Relaxed structures from a DFT study of an O vacancy near the interface of amorphous HfO2 on amorphous InGaZnO4

They can include metastable forms and reference structures, such as a clean host or a free molecule. Learned potentials proposed many of the starting structures, and made any amorphous part.

A reaction's end (Ga20H2Hf40In20O159Zn20, charge +2), relaxed in HSE06:
261
Lattice="11 0 0 0 11 0 0 0 26.3517" pbc="T T T"
O 7.779 1.012 0.066
O 6.032 8.376 0.138
In 1.747 9.352 0.14
O 5.189 0.035 0.468
O 4.29 5.705 0.523
Ga 0.902 4.391 0.674
O 3.402 8.285 0.746
In 9.386 2.154 0.79
O 10.44 5.652 0.942
Zn 5.319 1.969 0.986
O 0.197 8.05 1.055
O 7.671 9.72 1.543
Zn 7.054 7.555 1.625
O 7.19 5.401 1.74
H 1.804 5.553 1.696
In 4.827 9.56 1.836
In 9.746 9.633 1.817
O 0.84 10.268 1.895
In 1.938 1.006 1.999
Zn 7.297 0.538 2.088
O 1.204 3.141 2.134
O 3.758 2.013 2.226
Ga 8.982 5.472 2.301
In 3.701 6.629 2.275
Ga 0.52 6.719 2.28
O 8.874 7.419 2.34
O 6.69 2.39 2.377
O 9.335 0.793 2.586
O 9.28 3.584 2.575
O 5.417 7.759 2.815
Zn 3.022 3.644 2.861
Zn 6.202 4.174 2.939
O 3.196 10.358 2.955
O 1.924 7.566 3.12
O 5.876 10.821 3.398
O 4.433 4.788 3.452
Ga 1.614 9.387 3.499
O 10.536 5.826 3.603
Zn 4.274 0.868 3.787
In 0.059 3.717 3.787
Zn 8.142 2.446 3.875
O 10.465 9.284 3.88
O 1.184 1.04 4.116
H 1.705 5.462 4.484
O 7.767 6.024 4.524
In 9.22 7.618 4.513
In 10.245 0.37 4.566
O 1.919 4.522 4.592
In 5.907 7.304 4.792
Ga 6.898 10.423 4.845
O 3.773 6.853 4.889
O 6.747 3.38 4.985
O 7.422 8.718 4.977
O 8.216 0.733 5.202
O 10.112 2.73 5.251
O 2.055 9.436 5.332
O 3.724 1.88 5.35
In 3.876 4.866 5.578
Ga 7.357 4.862 5.889
In 2.019 0.669 6.052
Zn 5.439 2.201 6.08
Ga 3.058 8.057 6.057
O 5.964 0.158 6.259
O 5.755 5.72 6.292
O 9.99 7.498 6.446
O 0.004 10.756 6.455
O 4.817 8.518 6.631
Zn 0.439 8.799 6.773
Ga 10.624 3.089 6.996
Ga 7.776 1.016 7.093
O 1.897 7.431 7.302
O 0.129 4.79 7.434
O 8.396 4.894 7.401
Ga 4.902 10.186 7.425
O 3.383 4.521 7.521
O 1.012 1.948 7.573
Ga 9.814 6.111 7.602
O 3.134 10.69 7.617
O 6.515 2.291 7.67
O 9.213 2.174 7.805
Zn 5.567 7.036 7.755
O 8.479 10.582 7.997
Zn 1.817 5.623 8.059
In 10.411 0.371 8.418
O 7.204 7.323 8.695
O 0.613 9.515 8.796
In 7.804 3.483 8.956
O 5.783 10.458 8.966
Zn 2.031 2.269 9.155
O 4.514 6.457 9.238
Ga 2.393 10.01 9.218
Ga 4.233 4.547 9.272
O 10.259 6.683 9.337
In 7.568 9.238 9.267
Zn 5.503 1.396 9.465
O 3.945 2.697 9.529
O 6.115 4.508 9.996
O 3.647 8.925 9.985
O 2.416 5.397 10.066
Ga 10.907 8.344 10.071
O 2.14 0.479 10.228
O 7.173 1.97 10.291
O 10.102 0.886 10.372
Ga 3.16 7.148 10.53
O 9.015 3.975 10.62
In 6.334 6.634 10.556
O 9.281 9.036 10.586
Ga 9.625 5.704 10.793
O 1.368 2.759 10.935
O 1.405 7.908 11.059
O 6.471 8.811 11.061
Ga 4.89 9.833 11.144
O 5 0.659 11.278
In 8.354 0.708 11.386
Zn 0.651 0.608 11.548
In 3.37 1.861 11.567
Ga 1.701 4.42 11.614
O 8.175 6.458 11.606
Zn 6.783 3.375 11.719
O 4.538 6.74 11.843
O 0.009 5.225 11.898
O 3.48 3.94 12.134
In 9.871 3.265 12.497
In 8.6 8.465 12.538
O 0.294 9.951 12.561
O 4.231 9.41 12.817
O 7.937 2.19 12.901
Ga 4.452 5.247 12.886
Ga 1.054 8.325 12.958
O 8.095 10.521 13.009
O 10.772 1.565 13.173
O 6.173 4.551 13.153
O 2.628 1.026 13.308
O 10.389 7.489 13.345
O 2.008 6.706 13.451
O 1.143 3.914 13.589
Zn 5.545 8.308 13.556
Zn 7.747 5.818 13.73
O 7.242 7.658 13.826
O 9.381 4.632 13.994
Zn 10.281 10.731 13.954
Hf 0.226 5.736 14.132
Zn 3.244 10.336 14.157
Hf 1.42 2.123 14.466
Hf 7.424 0.983 14.64
O 4.251 5.533 14.712
O 1.839 8.86 14.751
O 5.654 2.272 15.085
Hf 2.982 7.149 15.275
Hf 5.656 4.25 15.406
O 4.713 8.216 15.361
O 8.965 10.903 15.391
O 0.655 0.316 15.523
O 8.438 2.369 15.729
O 7.333 5.204 15.681
O 6.086 10.84 15.732
O 2.866 2.62 15.845
O 1.639 5.678 15.828
O 0.098 2.791 15.941
O 10.197 6.018 15.917
O 3.337 10.746 16.066
Hf 9.17 4.285 16.205
Hf 4.511 1.27 16.523
Hf 9.997 1.164 16.587
Hf 1.298 9.731 16.718
Hf 5.834 9.055 16.805
O 7.502 8.05 16.951
O 2.393 7.858 17.148
O 10.798 8.26 17.151
O 5.376 4.297 17.346
Hf 0.587 6.407 17.446
Hf 1.741 3.341 17.479
O 10.862 4.335 17.66
O 10.448 10.601 17.84
O 5.083 7.419 17.944
O 8.296 4.63 17.981
O 5.823 1.471 18.053
Hf 9.029 8.755 18.146
Hf 6.723 6.111 18.172
O 9.319 1.99 18.314
O 3.449 2.28 18.263
O 2.236 10.249 18.364
O 5.076 9.926 18.543
O 2.082 5.135 18.56
O 7.936 10.396 18.58
O 1.015 1.964 18.658
Hf 3.525 8.496 19.019
Hf 5.186 3.215 19.148
O 8.102 7.186 19.215
Hf 9.8 3.796 19.316
O 10.571 6.108 19.339
Hf 9.632 0.431 19.647
Hf 2.527 0.837 19.674
O 5.822 5.282 19.726
O 1.652 7.754 19.701
Hf 6.277 0.251 19.751
O 9.961 8.892 19.998
O 6.804 2.504 20.173
O 4.521 1.269 20.385
Hf 1.356 5.75 20.374
O 0.475 0.165 20.627
O 8.628 4.792 20.59
O 2.957 9.91 20.627
O 0.406 4.016 20.749
O 4.242 7.595 20.689
O 9.664 2.205 20.773
O 4.139 3.826 20.799
O 8.072 0.165 20.931
Hf 9.237 6.722 20.914
Hf 0.783 9.109 21.03
O 2.237 1.981 21.392
O 5.947 9.919 21.459
Hf 4.643 5.708 21.589
Hf 7.477 3.559 21.725
O 0.145 7.016 21.766
Hf 0.349 2.227 21.872
O 7.856 7.814 21.889
O 2.526 5.913 21.995
Hf 4.145 9.207 22.25
Hf 4.081 2.318 22.308
O 6.472 5.215 22.319
Hf 7.848 9.775 22.389
O 2.058 8.666 22.61
O 10.014 9.551 22.583
O 3.985 0.2 22.859
O 6.115 2.408 22.878
O 8.922 5.668 22.932
O 5.055 7.398 23.149
O 4.123 4.272 23.218
O 8.638 2.93 23.261
Hf 1.516 6.941 23.438
O 0.583 0.818 23.485
O 0.336 3.37 23.564
Hf 7.198 6.725 23.581
O 8.463 0.142 24.007
O 7.236 8.757 24.136
O 3.221 2.107 24.31
Hf 9.669 4.41 24.335
Hf 10.344 10.431 24.349
Hf 7.25 1.97 24.542
O 6.074 0.28 24.556
O 0.068 6.022 24.623
O 3.861 9.261 24.59
O 2.926 6.335 24.732
Hf 4.09 0.242 24.866
O 5.831 5.816 24.949
O 0.573 8.653 24.863
Hf 1.178 2.054 25.027
Hf 4.021 4.349 25.169
O 8.443 6.328 25.34
Hf 4.525 7.423 25.357
O 8.254 3.541 25.65
O 5.561 3.044 25.734
Hf 10.114 7.316 25.827
Hf 7.215 10 25.789
O 9.268 9.269 25.885
O 10.745 0.809 25.951
O 10.755 3.334 26.032
O 2.259 3.725 25.993
O 2.356 0.415 26.163
Zn 6.92 4.857 26.249

A reaction's end (Ga20H2Hf40In20O159Zn20, charge +2), relaxed in HSE06:
261
Lattice="11 0 0 0 11 0 0 0 26.3517" pbc="T T T"
O 5.989 8.341 0.13
In 1.651 9.452 0.09
O 4.066 5.684 0.531
O 5.287 10.992 0.478
Ga 0.853 4.164 0.664
O 3.3 8.312 0.68
O 0.002 5.757 0.878
Zn 5.263 1.919 0.995
O 10.966 8.308 1.007
In 8.864 2.506 1.065
In 9.888 10.178 1.27
O 7.841 9.677 1.423
Zn 7.182 7.705 1.617
In 4.764 9.488 1.751
O 7.066 5.348 1.887
O 0.929 10.328 2
Zn 7.276 0.419 2.083
In 2.01 1.048 2.114
O 6.86 2.382 2.147
O 1.29 3.24 2.217
In 3.668 6.574 2.33
Ga 0.098 6.987 2.32
O 3.87 1.957 2.386
O 8.947 7.257 2.374
O 9.333 0.85 2.579
O 9.276 3.71 2.782
O 5.436 7.739 2.768
Ga 8.646 5.48 2.881
O 1.803 7.469 2.921
Zn 6.095 3.999 2.956
O 3.259 10.235 3.015
Zn 3.09 3.433 3.304
O 5.981 10.753 3.415
O 4.444 4.84 3.506
Ga 1.631 9.276 3.509
O 10.485 5.903 3.738
Zn 4.325 0.65 3.879
In 0.227 3.93 3.924
O 10.606 9.191 3.948
O 1.195 1.084 4.155
Zn 8.395 2.498 4.179
In 10.325 0.238 4.489
O 7.841 6 4.572
In 9.293 7.703 4.626
O 2.075 4.081 4.799
In 5.858 7.351 4.762
O 3.729 7.007 4.871
Ga 6.993 10.42 4.884
O 6.769 3.359 4.96
H 1.315 6.588 4.98
O 7.446 8.687 4.983
O 8.331 0.709 5.236
O 10.1 2.914 5.285
O 3.803 1.673 5.4
O 2.051 9.435 5.35
In 3.676 5.053 5.626
H 1.075 6.538 5.682
Ga 7.292 4.852 5.926
In 2.014 0.702 6.079
Zn 5.449 2.208 6.098
O 5.72 5.78 6.244
Ga 3.08 8.149 6.161
O 6.079 0.153 6.306
O 0.022 10.799 6.47
O 9.971 7.587 6.583
O 4.871 8.556 6.658
Zn 0.467 8.856 6.84
Ga 10.654 3.163 7.023
Ga 7.81 1.037 7.13
O 8.348 4.942 7.425
Ga 4.936 10.229 7.45
O 0.105 4.865 7.541
O 1.992 7.574 7.507
O 1.02 1.996 7.603
O 3.372 4.654 7.608
O 3.154 10.682 7.623
O 6.546 2.342 7.661
Ga 9.759 6.166 7.685
O 9.234 2.224 7.818
Zn 5.604 7.054 7.771
O 8.519 10.622 8.047
Zn 1.792 5.718 8.179
In 10.444 0.443 8.437
O 7.254 7.348 8.7
O 0.608 9.593 8.844
In 7.833 3.514 8.979
O 5.803 10.505 9
Zn 2.061 2.321 9.167
Ga 2.408 10.029 9.23
Ga 4.247 4.605 9.319
O 4.578 6.51 9.296
In 7.596 9.267 9.284
O 10.273 6.749 9.398
Zn 5.531 1.455 9.476
O 3.975 2.743 9.525
O 6.14 4.532 10.041
O 3.68 8.967 9.993
O 2.454 5.47 10.147
Ga 10.914 8.418 10.12
O 2.179 0.517 10.233
O 7.217 1.989 10.291
O 10.136 0.958 10.396
O 9.036 4.021 10.636
In 6.376 6.667 10.575
Ga 3.197 7.217 10.573
O 9.284 9.107 10.631
Ga 9.65 5.746 10.831
O 1.412 2.808 10.948
O 1.429 7.977 11.083
O 6.491 8.848 11.068
Ga 4.925 9.903 11.121
O 5.052 0.725 11.296
In 8.389 0.722 11.396
Zn 0.688 0.647 11.556
In 3.4 1.893 11.569
O 8.2 6.5 11.629
Zn 6.804 3.395 11.731
Ga 1.734 4.458 11.666
O 0.02 5.247 11.931
O 4.582 6.793 11.902
O 3.536 3.964 12.135
In 9.877 3.295 12.507
In 8.61 8.506 12.577
O 0.295 9.992 12.565
O 4.23 9.464 12.773
O 7.962 2.22 12.906
Ga 4.496 5.265 12.894
Ga 1.066 8.371 12.973
O 8.126 10.565 13.042
O 10.808 1.613 13.18
O 6.212 4.574 13.185
O 2.659 1.05 13.307
O 2.007 6.73 13.448
O 10.402 7.527 13.368
Zn 5.51 8.273 13.449
O 1.2 3.963 13.589
Zn 7.766 5.856 13.759
O 7.22 7.676 13.804
O 9.383 4.661 14.017
Zn 10.309 10.787 13.967
Hf 0.225 5.762 14.145
Zn 3.298 10.367 14.155
Hf 1.462 2.165 14.455
Hf 7.465 1.02 14.654
O 4.25 5.535 14.718
O 1.867 8.897 14.733
O 5.69 2.309 15.086
Hf 2.989 7.154 15.25
O 4.695 8.241 15.268
Hf 5.669 4.272 15.402
O 9.015 10.958 15.422
O 0.7 0.358 15.524
O 8.478 2.415 15.744
O 7.319 5.272 15.741
O 6.101 10.906 15.716
O 2.906 2.653 15.843
O 1.633 5.689 15.82
O 0.145 2.839 15.911
O 10.195 6.045 15.94
O 3.404 10.762 16.071
Hf 9.169 4.325 16.24
Hf 4.537 1.32 16.533
Hf 10.055 1.229 16.614
O 7.53 8.304 16.711
Hf 5.786 9.11 16.708
Hf 1.318 9.752 16.676
O 2.419 7.864 17.12
O 10.836 8.3 17.061
O 5.376 4.28 17.347
Hf 0.61 6.439 17.437
Hf 1.739 3.345 17.467
O 10.829 4.293 17.682
O 10.428 10.618 17.826
O 5.1 7.429 17.857
Hf 9.012 8.869 17.935
O 8.258 4.62 18.014
O 5.848 1.485 18.08
Hf 6.618 6.056 18.125
O 9.307 2.005 18.336
O 3.457 2.278 18.27
O 2.238 10.222 18.345
O 1.023 1.874 18.535
O 2.068 5.134 18.538
O 5.067 9.915 18.524
O 7.93 10.458 18.552
O 8.046 7.269 18.984
Hf 3.505 8.486 18.984
Hf 5.215 3.221 19.2
O 10.553 6.086 19.245
Hf 9.716 3.823 19.348
Hf 9.569 0.446 19.645
Hf 2.518 0.832 19.627
O 1.616 7.724 19.629
Hf 6.241 0.194 19.718
O 5.734 5.321 19.688
O 9.927 8.83 19.862
O 6.851 2.686 20.236
O 4.551 1.275 20.381
Hf 1.297 5.713 20.354
O 0.424 0.148 20.591
Hf 9.212 6.913 20.625
O 2.927 9.898 20.601
O 0.395 3.964 20.718
O 8.652 4.924 20.662
O 4.186 7.574 20.65
O 9.623 2.211 20.807
O 4.071 3.812 20.788
O 8.01 0.117 20.92
Hf 0.759 9.088 20.96
O 2.211 1.923 21.355
O 5.904 9.81 21.395
Hf 4.53 5.7 21.564
O 0.063 6.954 21.68
Hf 0.329 2.178 21.876
Hf 7.54 3.646 21.874
O 7.874 7.66 21.924
O 2.449 5.877 21.97
Hf 4.075 9.171 22.239
Hf 4.056 2.295 22.286
O 6.319 5.214 22.284
Hf 7.752 9.67 22.331
O 10.021 9.404 22.394
O 1.993 8.614 22.546
O 4.035 0.161 22.827
O 6.092 2.453 22.898
O 4.923 7.333 23.145
O 4.018 4.207 23.243
O 8.548 5.229 23.204
O 8.649 2.689 23.372
Hf 1.394 6.889 23.413
O 0.489 0.73 23.46
O 0.319 3.236 23.626
Hf 7.064 6.636 23.594
O 8.425 10.938 23.893
O 7.025 8.691 24.044
O 3.05 1.952 24.193
Hf 10.296 10.225 24.169
Hf 9.658 4.179 24.414
O 6.074 0.229 24.515
O 10.895 5.899 24.488
Hf 7.154 1.942 24.578
O 3.789 9.273 24.575
O 2.824 6.308 24.697
Hf 4.105 0.242 24.847
O 0.565 8.464 24.781
O 5.71 5.76 25.01
Hf 1.164 1.826 25.057
Hf 3.952 4.313 25.183
Hf 4.386 7.412 25.362
O 8.33 6.456 25.48
O 5.362 2.824 25.644
O 9.185 9.122 25.616
O 8.086 3.602 25.734
Hf 7.212 9.919 25.685
Hf 10.123 7.238 25.808
O 0 0.158 25.949
O 2.174 3.587 25.927
O 10.623 2.995 26.194
O 2.497 0.491 26.272
O 7.944 0.922 26.314
Zn 7.001 5.153 26.334
